Relaxed structures from a DFT study of ScCp adsorbed on Al/Sc-terminated Al3Sc(111)

They can include metastable forms and reference structures, such as a clean host or a free molecule. Learned potentials proposed many of the starting structures, and made any amorphous part.

A slab (Al48C5H5Sc17), relaxed in rev-vdW-DF2 with the first 32 atoms held:
75
Lattice="11.5808 0 0 -5.7904 10.0292 0 0 0 25" pbc="T T F"
Sc 0 0 6
Al 2.895 0 6
Sc 5.79 0 6
Al 8.686 0 6
Al -1.448 2.507 6
Al 1.448 2.507 6
Al 4.343 2.507 6
Al 7.238 2.507 6
Sc -2.895 5.015 6
Al 0 5.015 6
Sc 2.895 5.015 6
Al 5.79 5.015 6
Al -4.343 7.522 6
Al -1.448 7.522 6
Al 1.448 7.522 6
Al 4.343 7.522 6
Al 1.448 0.836 8.364
Al 4.343 0.836 8.364
Al 7.238 0.836 8.364
Al 10.133 0.836 8.364
Sc 0 3.343 8.364
Al 2.895 3.343 8.364
Sc 5.79 3.343 8.364
Al 8.686 3.343 8.364
Al -1.448 5.85 8.364
Al 1.448 5.85 8.364
Al 4.343 5.85 8.364
Al 7.238 5.85 8.364
Sc -2.895 8.358 8.364
Al 0 8.358 8.364
Sc 2.895 8.358 8.364
Al 5.79 8.358 8.364
Sc 2.882 1.669 10.703
Al 5.787 1.687 10.745
Sc 8.694 1.668 10.704
Sc -0.004 6.692 10.715
Sc 5.786 6.687 10.727
Al -0.002 1.708 10.771
Al -1.425 4.176 10.77
Al 1.415 4.174 10.776
Al 4.358 4.171 10.761
Al 7.216 4.17 10.76
Al -2.894 6.721 10.778
Al 2.886 6.721 10.782
Al -4.322 9.177 10.768
Al -1.469 9.181 10.782
Al 1.459 9.182 10.78
Al 4.313 9.175 10.772
Sc 11.578 0.002 13.06
Sc 5.788 0.055 13.125
Al 4.251 2.483 13.105
Al 7.334 2.476 13.115
Sc 2.907 5.012 13.09
Sc 8.675 5.014 13.085
Al -1.408 2.531 13.231
Al 1.412 2.518 13.243
Al 5.786 5.077 13.207
Al -4.317 7.544 13.246
Al -2.916 9.995 13.215
Al 2.906 9.989 13.213
Al -0.007 5.006 13.252
Al -1.453 7.542 13.269
Al 1.452 7.549 13.266
Al 4.319 7.542 13.254
Sc 5.777 3.099 15.347
H -0.001 9.928 15.84
C 5.784 0.848 16.387
H 3.598 1.244 16.658
H 7.965 1.262 16.671
C 4.629 1.527 16.86
C 6.931 1.537 16.867
C 5.06 2.644 17.621
C 6.486 2.65 17.625
H 4.415 3.365 18.12
H 7.121 3.377 18.129

A slab (Al48C5H5Sc17), relaxed in rev-vdW-DF2 with the first 32 atoms held:
75
Lattice="11.5808 0 0 -5.7904 10.0292 0 0 0 25" pbc="T T F"
Sc 0 0 6
Al 2.895 0 6
Sc 5.79 0 6
Al 8.686 0 6
Al -1.448 2.507 6
Al 1.448 2.507 6
Al 4.343 2.507 6
Al 7.238 2.507 6
Sc -2.895 5.015 6
Al 0 5.015 6
Sc 2.895 5.015 6
Al 5.79 5.015 6
Al -4.343 7.522 6
Al -1.448 7.522 6
Al 1.448 7.522 6
Al 4.343 7.522 6
Al 1.448 0.836 8.364
Al 4.343 0.836 8.364
Al 7.238 0.836 8.364
Al 10.133 0.836 8.364
Sc 0 3.343 8.364
Al 2.895 3.343 8.364
Sc 5.79 3.343 8.364
Al 8.686 3.343 8.364
Al -1.448 5.85 8.364
Al 1.448 5.85 8.364
Al 4.343 5.85 8.364
Al 7.238 5.85 8.364
Sc -2.895 8.358 8.364
Al 0 8.358 8.364
Sc 2.895 8.358 8.364
Al 5.79 8.358 8.364
Sc 2.904 1.665 10.701
Sc 8.685 1.677 10.73
Al 1.435 4.175 10.743
Sc -0.004 6.7 10.701
Sc 5.784 6.687 10.714
Al -0.003 1.696 10.761
Al 5.794 1.707 10.772
Al -1.432 4.17 10.762
Al 4.358 4.176 10.78
Al 7.203 4.169 10.783
Al -2.906 6.717 10.776
Al 2.895 6.71 10.784
Al -4.328 9.175 10.769
Al -1.48 9.177 10.771
Al 1.473 9.185 10.767
Al 4.314 9.176 10.779
Sc -0.003 0.008 13.085
Sc 5.79 0.002 13.059
Al 1.525 2.436 13.103
Sc -2.888 5.008 13.09
Sc 2.842 4.987 13.136
Al -0.027 5.109 13.096
Al 4.387 2.517 13.204
Al 10.088 2.487 13.224
Al -1.473 7.548 13.242
Al 1.468 7.56 13.208
Al -2.894 9.984 13.23
Al 2.891 9.998 13.248
Al 7.212 2.519 13.256
Al 5.769 4.998 13.266
Al -4.338 7.532 13.252
Al 4.323 7.517 13.269
Sc 0.274 3.51 15.343
H 3.059 5.17 15.698
C 2.26 4.676 16.266
H 3.056 2.6 16.528
H 0.808 6.344 16.607
C 2.294 3.342 16.758
C 1.109 5.317 16.801
C 1.154 3.151 17.578
C 0.42 4.375 17.605
H 0.891 2.235 18.104
H -0.502 4.557 18.156

A slab (Al48C5H5Sc17), relaxed in rev-vdW-DF2 with the first 32 atoms held:
75
Lattice="11.5808 0 0 -5.7904 10.0292 0 0 0 25" pbc="T T F"
Sc 0 0 6
Al 2.895 0 6
Sc 5.79 0 6
Al 8.686 0 6
Al -1.448 2.507 6
Al 1.448 2.507 6
Al 4.343 2.507 6
Al 7.238 2.507 6
Sc -2.895 5.015 6
Al 0 5.015 6
Sc 2.895 5.015 6
Al 5.79 5.015 6
Al -4.343 7.522 6
Al -1.448 7.522 6
Al 1.448 7.522 6
Al 4.343 7.522 6
Al 1.448 0.836 8.364
Al 4.343 0.836 8.364
Al 7.238 0.836 8.364
Al 10.133 0.836 8.364
Sc 0 3.343 8.364
Al 2.895 3.343 8.364
Sc 5.79 3.343 8.364
Al 8.686 3.343 8.364
Al -1.448 5.85 8.364
Al 1.448 5.85 8.364
Al 4.343 5.85 8.364
Al 7.238 5.85 8.364
Sc -2.895 8.358 8.364
Al 0 8.358 8.364
Sc 2.895 8.358 8.364
Al 5.79 8.358 8.364
Sc 2.891 1.677 10.715
Sc 8.681 1.672 10.727
Sc -0.014 6.684 10.703
Al 2.892 6.701 10.744
Sc 5.8 6.682 10.703
Al 0.001 1.706 10.778
Al 5.781 1.707 10.782
Al -1.427 4.162 10.768
Al 1.426 4.166 10.783
Al 4.354 4.167 10.78
Al 7.209 4.16 10.772
Al -2.897 6.723 10.771
Al -4.32 9.19 10.77
Al -1.48 9.188 10.776
Al 1.462 9.185 10.761
Al 4.321 9.184 10.76
Sc 8.683 5.016 13.06
Sc 2.893 5.071 13.127
Al 1.355 7.497 13.102
Al 4.441 7.489 13.112
Sc 0.011 10.027 13.09
Sc 5.78 10.028 13.085
Al 8.681 0.06 13.209
Al -1.422 2.529 13.246
Al -0.021 4.979 13.213
Al 5.802 4.973 13.211
Al -4.303 7.545 13.231
Al -1.483 7.532 13.242
Al 1.442 2.527 13.269
Al 4.347 2.534 13.266
Al 7.214 2.526 13.255
Al -2.902 10.021 13.252
Sc 2.884 8.096 15.344
H 2.888 4.888 15.813
C 2.882 5.835 16.363
H 0.695 6.233 16.628
H 5.063 6.241 16.661
C 1.726 6.513 16.837
C 4.028 6.517 16.855
C 2.156 7.622 17.609
C 3.582 7.625 17.62
H 1.51 8.342 18.11
H 4.217 8.345 18.133

A slab (Al48C5H5Sc17), relaxed in rev-vdW-DF2 with the first 32 atoms held:
75
Lattice="11.5808 0 0 -5.7904 10.0292 0 0 0 25" pbc="T T F"
Sc 0 0 6
Al 2.895 0 6
Sc 5.79 0 6
Al 8.686 0 6
Al -1.448 2.507 6
Al 1.448 2.507 6
Al 4.343 2.507 6
Al 7.238 2.507 6
Sc -2.895 5.015 6
Al 0 5.015 6
Sc 2.895 5.015 6
Al 5.79 5.015 6
Al -4.343 7.522 6
Al -1.448 7.522 6
Al 1.448 7.522 6
Al 4.343 7.522 6
Al 1.448 0.836 8.364
Al 4.343 0.836 8.364
Al 7.238 0.836 8.364
Al 10.133 0.836 8.364
Sc 0 3.343 8.364
Al 2.895 3.343 8.364
Sc 5.79 3.343 8.364
Al 8.686 3.343 8.364
Al -1.448 5.85 8.364
Al 1.448 5.85 8.364
Al 4.343 5.85 8.364
Al 7.238 5.85 8.364
Sc -2.895 8.358 8.364
Al 0 8.358 8.364
Sc 2.895 8.358 8.364
Al 5.79 8.358 8.364
Sc 2.885 1.677 10.708
Sc 8.686 1.673 10.702
Sc -0.001 6.685 10.702
Sc 5.784 6.69 10.719
Al -0.008 1.704 10.792
Al 5.786 1.711 10.77
Al -1.441 4.175 10.804
Al 1.415 4.17 10.792
Al 4.345 4.163 10.756
Al 7.227 4.166 10.763
Al -2.889 6.702 10.763
Al 2.882 6.716 10.776
Al -4.329 9.2 10.756
Al -1.484 9.177 10.77
Al 1.47 9.18 10.759
Al 4.311 9.19 10.776
Sc 5.791 0 13.049
Al 5.761 4.849 13.08
Sc 2.908 5.023 13.098
Al -4.215 7.63 13.081
Sc 5.789 10.014 13.098
Al 8.667 0.001 13.24
Al 7.241 2.47 13.235
Sc 8.621 5.052 13.156
Al -1.414 7.538 13.235
Al 1.437 7.538 13.24
Al 4.246 7.578 13.192
Al 2.91 0.02 13.253
Al -1.447 2.534 13.263
Al 1.422 2.522 13.262
Al 4.333 2.485 13.253
Al -0.023 5 13.263
Sc 6.027 6.548 15.256
H -2.746 4.946 15.71
C 8.001 5.417 16.246
H 6.575 3.715 16.524
H -2.846 7.51 16.546
C 6.846 4.747 16.736
C -3.595 6.748 16.747
C 6.108 5.666 17.521
C 6.814 6.906 17.528
H 5.17 5.46 18.034
H 6.51 7.813 18.048

A slab (Al48C5H5Sc17), relaxed in rev-vdW-DF2 with the first 32 atoms held:
75
Lattice="11.5808 0 0 -5.7904 10.0292 0 0 0 25" pbc="T T F"
Sc 0 0 6
Al 2.895 0 6
Sc 5.79 0 6
Al 8.686 0 6
Al -1.448 2.507 6
Al 1.448 2.507 6
Al 4.343 2.507 6
Al 7.238 2.507 6
Sc -2.895 5.015 6
Al 0 5.015 6
Sc 2.895 5.015 6
Al 5.79 5.015 6
Al -4.343 7.522 6
Al -1.448 7.522 6
Al 1.448 7.522 6
Al 4.343 7.522 6
Al 1.448 0.836 8.364
Al 4.343 0.836 8.364
Al 7.238 0.836 8.364
Al 10.133 0.836 8.364
Sc 0 3.343 8.364
Al 2.895 3.343 8.364
Sc 5.79 3.343 8.364
Al 8.686 3.343 8.364
Al -1.448 5.85 8.364
Al 1.448 5.85 8.364
Al 4.343 5.85 8.364
Al 7.238 5.85 8.364
Sc -2.895 8.358 8.364
Al 0 8.358 8.364
Sc 2.895 8.358 8.364
Al 5.79 8.358 8.364
Sc 2.891 1.668 10.731
Sc 8.681 1.677 10.714
Al -2.898 6.698 10.743
Sc 0.01 6.681 10.701
Sc 5.775 6.682 10.699
Al -0.009 1.706 10.783
Al 5.791 1.706 10.779
Al -1.437 4.167 10.781
Al 1.419 4.158 10.772
Al 4.362 4.16 10.767
Al 7.217 4.166 10.783
Al 2.893 6.722 10.771
Al -4.328 9.184 10.761
Al -1.47 9.183 10.761
Al 1.47 9.19 10.769
Al 4.31 9.187 10.775
Sc 2.893 5.013 13.059
Sc -2.897 5.075 13.137
Al -1.347 7.491 13.104
Al 7.142 7.498 13.091
Sc -5.781 10.026 13.09
Sc -0.009 10.028 13.085
Al 2.89 0.046 13.227
Al 4.367 2.525 13.248
Al 0.014 4.972 13.205
Al 5.766 4.977 13.205
Al 1.487 7.543 13.23
Al 4.307 7.531 13.242
Al -1.444 2.534 13.266
Al 1.424 2.523 13.257
Al 7.232 2.527 13.269
Al 2.889 10.02 13.252
Sc -2.912 8.023 15.342
H 8.696 4.774 15.676
C -2.903 5.712 16.247
H 6.487 6.073 16.523
H -0.727 6.117 16.582
C -1.765 6.377 16.782
C 7.513 6.353 16.751
C -3.651 7.427 17.577
C -2.224 7.441 17.597
H -4.306 8.113 18.111
H -1.598 8.139 18.15
